Relaxed structures from a DFT study of Al substituting for Sc at the Σ11 (113)[1-10] symmetric tilt grain boundary in L12 Al3Sc

They can include metastable forms and reference structures, such as a clean host or a free molecule. Learned potentials proposed many of the starting structures, and made any amorphous part.

A bicrystal and its third vector (133 Al and 43 Sc atoms), relaxed in r2SCAN:
176
Lattice="11.5587 0 -0.0004 -2.8897 9.5839 0.0013 -0.0009 0.0034 27.6386" pbc="T T T"
Al 4.334 4.71 -0.002
Al 10.113 4.709 0
Sc 1.445 4.838 0
Sc 7.222 4.838 0
Al 0.031 9.569 0
Al 2.857 9.568 0.001
Al 5.811 9.571 0
Al 8.636 9.57 0
Al -0.011 2.576 1.354
Al 2.896 2.577 1.353
Al 5.77 2.577 1.355
Al 8.676 2.576 1.354
Al 1.443 7.408 1.385
Al 7.222 7.407 1.386
Sc -1.446 7.401 1.472
Sc 4.334 7.399 1.471
Sc 4.332 0.415 2.612
Sc 10.112 0.416 2.614
Al 1.443 0.47 2.559
Al 7.222 0.469 2.561
Al 0.008 5.194 2.553
Al 2.878 5.194 2.555
Al 5.788 5.193 2.555
Al 8.658 5.194 2.553
Al 4.332 3.05 3.811
Sc 1.443 3.052 3.839
Sc 7.222 3.051 3.84
Al 10.113 3.052 3.81
Al -0.001 7.849 3.853
Al 2.888 7.849 3.853
Al 5.777 7.848 3.852
Al 8.668 7.849 3.851
Sc -1.447 5.664 5.036
Sc 4.333 5.661 5.043
Al 7.224 5.669 5.049
Al -0.001 0.878 5.067
Al 2.886 0.876 5.069
Al 5.78 0.876 5.07
Al 8.666 0.877 5.067
Al 1.442 5.67 5.053
Al -0.004 3.494 6.308
Al 2.884 3.494 6.31
Al 5.78 3.492 6.31
Al 8.67 3.494 6.307
Al -1.446 8.276 6.311
Sc 1.442 8.289 6.316
Al 4.332 8.278 6.31
Sc 7.223 8.286 6.305
Sc 1.448 1.307 7.544
Al 4.333 1.318 7.548
Sc 7.218 1.311 7.543
Al 10.113 1.317 7.532
Al -0.004 6.093 7.532
Al 2.886 6.096 7.532
Al 5.781 6.096 7.533
Al 8.67 6.094 7.533
Al 1.451 3.918 8.797
Sc 4.333 3.937 8.786
Al 7.215 3.922 8.801
Sc 10.113 3.921 8.812
Al 0.005 8.718 8.78
Al 2.883 8.718 8.777
Al 5.779 8.715 8.765
Al 8.666 8.715 8.765
Al 0.004 1.742 9.996
Al 2.898 1.746 10.032
Al 5.766 1.743 10.033
Al 8.663 1.74 9.995
Al -1.446 6.533 10.022
Sc 1.445 6.532 9.989
Al 4.333 6.523 10.023
Sc 7.221 6.541 9.994
Sc 4.353 9.147 11.21
Sc -1.466 9.158 11.21
Al 0.022 4.385 11.282
Al 2.9 4.359 11.312
Al 5.765 4.361 11.312
Al 8.646 4.39 11.283
Al 1.445 9.116 11.281
Al 7.222 9.127 11.276
Al 4.331 2.105 12.335
Sc 10.111 2.194 12.367
Al 1.502 2.181 12.471
Al 7.162 2.18 12.469
Al -0.006 7.007 12.46
Al 2.897 7.001 12.463
Al 5.769 7 12.472
Al 8.674 7.005 12.468
Al 0.025 0.029 13.822
Al 8.639 0.03 13.823
Sc 1.42 4.781 13.824
Sc 7.245 4.777 13.828
Al -1.447 4.872 13.819
Al 4.334 4.886 13.782
Al -0.046 9.577 13.791
Al 2.932 9.578 13.792
Sc 4.333 2.205 15.136
Al 1.42 2.192 15.192
Al 7.247 2.189 15.19
Al -0.023 7.01 15.167
Al 2.906 7.019 15.162
Al 5.767 7.029 15.164
Al 8.68 7.021 15.169
Sc 10.113 2.185 15.295
Al 2.889 4.393 16.329
Al 5.776 4.389 16.331
Al 1.443 9.147 16.323
Al 0.005 4.399 16.365
Al 8.662 4.396 16.366
Al 7.223 9.123 16.375
Sc -1.444 9.178 16.419
Sc 4.331 9.183 16.421
Al 2.897 1.755 17.616
Al 5.768 1.755 17.617
Al -1.446 6.546 17.621
Al 4.332 6.544 17.607
Sc 7.218 6.536 17.636
Sc 1.448 6.551 17.626
Al 0.002 1.747 17.661
Al 8.664 1.748 17.661
Al 1.445 3.93 18.842
Sc 4.333 3.937 18.834
Al 7.22 3.925 18.849
Sc 10.112 3.929 18.844
Al 0.003 8.727 18.86
Al 2.882 8.727 18.859
Al 5.78 8.718 18.87
Al 8.666 8.718 18.871
Sc 1.447 1.318 20.099
Al 4.333 1.326 20.093
Sc 7.219 1.316 20.1
Al 10.112 1.32 20.115
Al 0 6.103 20.101
Al 2.887 6.103 20.097
Al 5.777 6.1 20.102
Al 8.668 6.101 20.105
Al 0 3.503 21.333
Al 2.89 3.502 21.328
Al 5.776 3.5 21.33
Al 8.665 3.502 21.334
Al -1.445 8.283 21.325
Sc 1.443 8.293 21.327
Al 4.332 8.283 21.325
Sc 7.222 8.288 21.335
Al 0.001 0.884 22.57
Al 2.886 0.885 22.567
Al 5.78 0.884 22.568
Al 8.664 0.883 22.571
Sc -1.447 5.672 22.597
Al 1.443 5.676 22.586
Sc 4.332 5.671 22.592
Al 7.222 5.675 22.589
Sc 1.443 3.059 23.8
Al 4.333 3.06 23.826
Sc 7.221 3.059 23.802
Al 10.112 3.06 23.829
Al -0.001 7.855 23.785
Al 2.887 7.855 23.784
Al 5.777 7.854 23.786
Al 8.667 7.856 23.787
Sc 4.332 0.424 25.023
Sc 10.111 0.423 25.025
Al 1.443 0.476 25.078
Al 7.221 0.477 25.078
Al 0.008 5.202 25.084
Al 2.878 5.202 25.082
Al 5.786 5.201 25.084
Al 8.657 5.202 25.085
Sc -1.445 7.408 26.167
Al 1.444 7.414 26.25
Sc 4.332 7.407 26.167
Al -0.01 2.584 26.283
Al 2.897 2.585 26.283
Al 5.767 2.585 26.284
Al 8.675 2.585 26.285
Al 7.222 7.414 26.253

A bicrystal and its third vector (132 Al and 44 Sc atoms), relaxed in r2SCAN:
176
Lattice="11.5587 0 0 -2.8897 9.5839 0 0 0 27.6868" pbc="T T T"
Al 4.334 4.708 0
Al 10.114 4.708 0
Sc 1.445 4.836 0
Sc 7.224 4.836 0
Al 0.032 9.568 0
Al 2.858 9.568 0
Al 5.812 9.568 0
Al 8.638 9.568 0
Al -0.009 2.575 1.355
Al 2.898 2.575 1.354
Al 5.77 2.575 1.355
Al 8.678 2.575 1.354
Al 1.445 7.406 1.385
Al 7.224 7.406 1.385
Sc -1.444 7.398 1.471
Sc 4.335 7.398 1.471
Sc 4.334 0.414 2.615
Sc 10.114 0.414 2.615
Al 1.444 0.467 2.559
Al 7.224 0.467 2.559
Al 0.01 5.192 2.554
Al 2.879 5.192 2.554
Al 5.789 5.192 2.554
Al 8.659 5.192 2.554
Sc 1.445 3.049 3.837
Sc 7.224 3.049 3.837
Al 4.335 3.051 3.81
Al 10.114 3.051 3.81
Al 0 7.845 3.852
Al 2.89 7.845 3.852
Al 5.78 7.845 3.852
Al 8.669 7.845 3.852
Sc -1.445 5.662 5.042
Sc 4.335 5.662 5.042
Al 0.002 0.873 5.069
Al 2.887 0.873 5.069
Al 5.782 0.873 5.069
Al 8.667 0.873 5.069
Al 1.445 5.665 5.05
Al 7.224 5.665 5.05
Al 0 3.493 6.306
Al 2.889 3.493 6.307
Al 5.78 3.493 6.306
Al 8.668 3.493 6.307
Al -1.445 8.272 6.313
Sc 1.445 8.279 6.306
Al 4.335 8.272 6.313
Sc 7.224 8.279 6.306
Sc 1.445 1.305 7.538
Al 4.335 1.312 7.53
Sc 7.224 1.305 7.538
Al 10.114 1.312 7.53
Al 0.001 6.091 7.537
Al 2.889 6.091 7.537
Al 5.78 6.091 7.537
Al 8.669 6.091 7.537
Al 1.445 3.919 8.793
Sc 4.334 3.922 8.801
Al 7.224 3.919 8.793
Sc 10.114 3.922 8.801
Al 0.002 8.711 8.774
Al 2.887 8.711 8.774
Al 5.782 8.711 8.774
Al 8.667 8.711 8.774
Al 0 1.738 9.992
Al 2.889 1.739 9.992
Al 5.779 1.738 9.992
Al 8.669 1.739 9.992
Al -1.445 6.533 10.033
Sc 1.445 6.535 10.006
Al 4.334 6.533 10.033
Sc 7.224 6.535 10.006
Sc -1.444 9.17 11.229
Sc 4.335 9.17 11.229
Al 0.01 4.392 11.289
Al 2.88 4.392 11.29
Al 5.79 4.392 11.289
Al 8.659 4.392 11.29
Al 1.445 9.117 11.284
Al 7.225 9.117 11.284
Sc 4.334 2.186 12.373
Sc 10.113 2.186 12.373
Al 1.445 2.178 12.458
Al 7.224 2.178 12.458
Al -0.009 7.009 12.49
Al 2.899 7.009 12.489
Al 5.771 7.009 12.49
Al 8.678 7.009 12.489
Al 0.031 0.016 13.843
Al 2.857 0.016 13.843
Al 5.811 0.016 13.843
Al 8.637 0.016 13.843
Sc 1.445 4.748 13.843
Sc 7.224 4.748 13.843
Al -1.445 4.876 13.843
Al 4.335 4.876 13.843
Al 1.445 2.178 15.229
Al 7.224 2.178 15.229
Al -0.009 7.009 15.197
Al 2.899 7.009 15.198
Al 5.771 7.009 15.197
Al 8.678 7.009 15.198
Sc 4.334 2.186 15.314
Sc 10.113 2.186 15.314
Al 0.01 4.392 16.398
Al 2.88 4.392 16.397
Al 5.79 4.392 16.398
Al 8.659 4.392 16.397
Al 1.445 9.117 16.402
Al 7.225 9.117 16.402
Sc -1.444 9.17 16.458
Sc 4.335 9.17 16.458
Al 0 1.738 17.695
Al 2.889 1.739 17.695
Al 5.779 1.738 17.695
Al 8.669 1.739 17.695
Al -1.445 6.533 17.654
Sc 1.445 6.535 17.681
Al 4.334 6.533 17.654
Sc 7.224 6.535 17.681
Al 1.445 3.919 18.894
Sc 4.334 3.922 18.886
Al 7.224 3.919 18.894
Sc 10.114 3.922 18.886
Al 0.002 8.711 18.912
Al 2.887 8.711 18.913
Al 5.782 8.711 18.912
Al 8.667 8.711 18.913
Sc 1.445 1.305 20.149
Sc 7.224 1.305 20.149
Al 2.889 6.091 20.15
Al 8.669 6.091 20.15
Al 4.335 1.312 20.157
Al 10.114 1.312 20.157
Al 0.001 6.091 20.15
Al 5.78 6.091 20.15
Al 0 3.493 21.38
Al 2.889 3.493 21.38
Al 5.78 3.493 21.38
Al 8.668 3.493 21.38
Al -1.445 8.272 21.373
Sc 1.445 8.279 21.381
Al 4.335 8.272 21.373
Sc 7.224 8.279 21.381
Al 0.002 0.873 22.618
Al 2.887 0.873 22.618
Al 5.782 0.873 22.618
Al 8.667 0.873 22.618
Sc -1.445 5.662 22.644
Al 1.445 5.665 22.636
Sc 4.335 5.662 22.644
Al 7.224 5.665 22.636
Sc 1.445 3.049 23.85
Sc 7.224 3.049 23.85
Al 0 7.845 23.835
Al 2.89 7.845 23.835
Al 5.78 7.845 23.835
Al 8.669 7.845 23.835
Al 4.335 3.051 23.876
Al 10.114 3.051 23.876
Sc 4.334 0.414 25.072
Sc 10.114 0.414 25.072
Al 1.444 0.467 25.128
Al 7.224 0.467 25.128
Al 0.01 5.192 25.133
Al 2.879 5.192 25.133
Al 5.789 5.192 25.133
Al 8.659 5.192 25.133
Sc -1.444 7.398 26.216
Sc 4.335 7.398 26.216
Al -0.009 2.575 26.332
Al 2.898 2.575 26.333
Al 5.77 2.575 26.332
Al 8.678 2.575 26.333
Al 1.445 7.406 26.301
Al 7.224 7.406 26.301

A bicrystal and its third vector (67 Al and 21 Sc atoms), relaxed in r2SCAN:
88
Lattice="5.7793 0 0.0003 2.8897 9.5839 0.0037 0.0016 0.0101 27.58" pbc="T T T"
Al 4.335 4.701 0.002
Sc 7.224 4.834 0.004
Al 5.812 9.567 0.003
Al 8.636 9.568 0.004
Al 2.898 2.574 1.356
Al 5.77 2.573 1.356
Al 7.225 7.404 1.39
Sc 4.335 7.396 1.473
Sc 4.334 0.413 2.614
Al 1.444 0.467 2.567
Al 2.881 5.191 2.558
Al 5.788 5.191 2.558
Sc 1.445 3.049 3.844
Al 4.334 3.046 3.816
Al 2.888 7.848 3.855
Al 5.78 7.848 3.855
Sc 4.335 5.658 5.039
Al 2.888 0.877 5.069
Al 5.781 0.877 5.068
Al 7.224 5.67 5.053
Al 2.89 3.488 6.311
Al 5.779 3.488 6.31
Al 4.335 8.28 6.31
Sc 7.224 8.292 6.316
Sc 1.444 1.31 7.544
Al 2.89 6.096 7.526
Al 5.779 6.096 7.526
Al 4.334 1.321 7.552
Al 1.445 3.917 8.804
Sc 4.335 3.934 8.795
Al 2.884 8.72 8.769
Al 5.785 8.72 8.768
Al 2.887 1.745 10.032
Al 5.782 1.745 10.033
Al 4.335 6.52 10.011
Sc 7.224 6.537 9.974
Sc 4.335 9.129 11.19
Al 2.886 4.353 11.302
Al 5.784 4.353 11.303
Al 7.225 9.123 11.271
Al 4.334 2.124 12.32
Al 2.898 6.996 12.444
Al 5.773 6.996 12.445
Al 1.444 2.182 12.481
Al 0.039 0.006 13.769
Al 2.853 0.006 13.769
Sc 7.226 4.813 13.813
Al 4.336 4.876 13.754
Sc 4.337 2.207 15.116
Al 2.916 7.03 15.135
Al 5.759 7.03 15.135
Al 1.447 2.205 15.164
Al 2.897 4.396 16.301
Al 5.778 4.396 16.301
Al 7.227 9.153 16.298
Sc 4.337 9.191 16.383
Al 2.897 1.763 17.582
Al 5.776 1.763 17.582
Al 4.338 6.558 17.576
Sc 7.228 6.552 17.582
Al 1.448 3.936 18.795
Sc 4.338 3.944 18.794
Al 2.887 8.733 18.817
Al 5.788 8.733 18.816
Sc 1.448 1.33 20.044
Al 2.893 6.115 20.05
Al 5.783 6.115 20.049
Al 4.337 1.332 20.051
Al 2.893 3.512 21.28
Al 5.782 3.511 21.28
Al 4.338 8.296 21.271
Sc 7.227 8.301 21.278
Al 2.889 0.895 22.514
Al 5.786 0.895 22.514
Sc 4.338 5.682 22.539
Al 7.228 5.687 22.533
Sc 1.449 3.069 23.746
Al 2.891 7.865 23.73
Al 5.785 7.865 23.73
Al 4.338 3.07 23.772
Sc 4.338 0.435 24.969
Al 1.448 0.487 25.019
Al 2.884 5.213 25.027
Al 5.792 5.213 25.027
Sc 4.337 7.419 26.113
Al 2.903 2.597 26.229
Al 5.773 2.597 26.228
Al 7.227 7.424 26.196

A bicrystal and its third vector (66 Al and 22 Sc atoms), relaxed in r2SCAN:
88
Lattice="5.7793 0 0 2.8897 9.5839 0 0 0 27.6772" pbc="T T T"
Al 4.335 4.703 0
Sc 7.224 4.835 0
Al 5.812 9.568 0
Al 8.636 9.568 0
Al 2.9 2.575 1.354
Al 5.769 2.575 1.354
Al 7.224 7.405 1.386
Sc 4.335 7.399 1.471
Sc 4.335 0.414 2.614
Al 1.445 0.467 2.561
Al 2.88 5.192 2.555
Al 5.789 5.192 2.555
Sc 1.445 3.049 3.837
Al 4.335 3.051 3.812
Al 2.888 7.844 3.852
Al 5.781 7.844 3.852
Sc 4.335 5.661 5.044
Al 2.887 0.874 5.068
Al 5.782 0.874 5.068
Al 7.224 5.666 5.051
Al 2.889 3.492 6.304
Al 5.78 3.492 6.304
Al 4.335 8.272 6.313
Sc 7.224 8.278 6.305
Sc 1.445 1.306 7.534
Al 4.335 1.312 7.525
Al 2.889 6.091 7.535
Al 5.78 6.091 7.535
Al 1.445 3.918 8.788
Sc 4.335 3.923 8.795
Al 2.887 8.71 8.771
Al 5.782 8.71 8.771
Al 2.888 1.74 9.986
Al 5.781 1.74 9.986
Al 4.335 6.533 10.027
Sc 7.224 6.535 10.001
Sc 4.335 9.17 11.225
Al 2.88 4.392 11.284
Al 5.789 4.392 11.284
Al 7.224 9.117 11.277
Sc 4.335 2.185 12.368
Al 1.445 2.179 12.453
Al 2.9 7.009 12.484
Al 5.769 7.009 12.484
Al 0.033 0.016 13.839
Al 2.857 0.016 13.839
Sc 1.445 4.749 13.839
Al 4.335 4.881 13.839
Al 1.445 2.179 15.224
Al 2.9 7.009 15.193
Al 5.769 7.009 15.193
Sc 4.335 2.185 15.309
Al 2.88 4.392 16.393
Al 5.789 4.392 16.393
Al 7.224 9.117 16.4
Sc 4.335 9.17 16.452
Al 2.888 1.74 17.691
Al 5.781 1.74 17.691
Al 4.335 6.533 17.65
Sc 7.224 6.535 17.676
Al 1.445 3.918 18.889
Sc 4.335 3.923 18.882
Al 2.887 8.71 18.907
Al 5.782 8.71 18.907
Sc 1.445 1.306 20.143
Al 2.889 6.091 20.142
Al 5.78 6.091 20.142
Al 4.335 1.312 20.152
Al 2.889 3.492 21.374
Al 5.78 3.492 21.374
Al 4.335 8.272 21.364
Sc 7.224 8.278 21.373
Al 2.887 0.874 22.609
Al 5.782 0.874 22.609
Sc 4.335 5.661 22.634
Al 7.224 5.666 22.627
Sc 1.445 3.049 23.84
Al 2.888 7.844 23.825
Al 5.781 7.844 23.825
Al 4.335 3.051 23.866
Sc 4.335 0.414 25.063
Al 1.445 0.467 25.116
Al 2.88 5.192 25.123
Al 5.789 5.192 25.123
Sc 4.335 7.399 26.207
Al 2.9 2.575 26.323
Al 5.769 2.575 26.323
Al 7.224 7.405 26.291
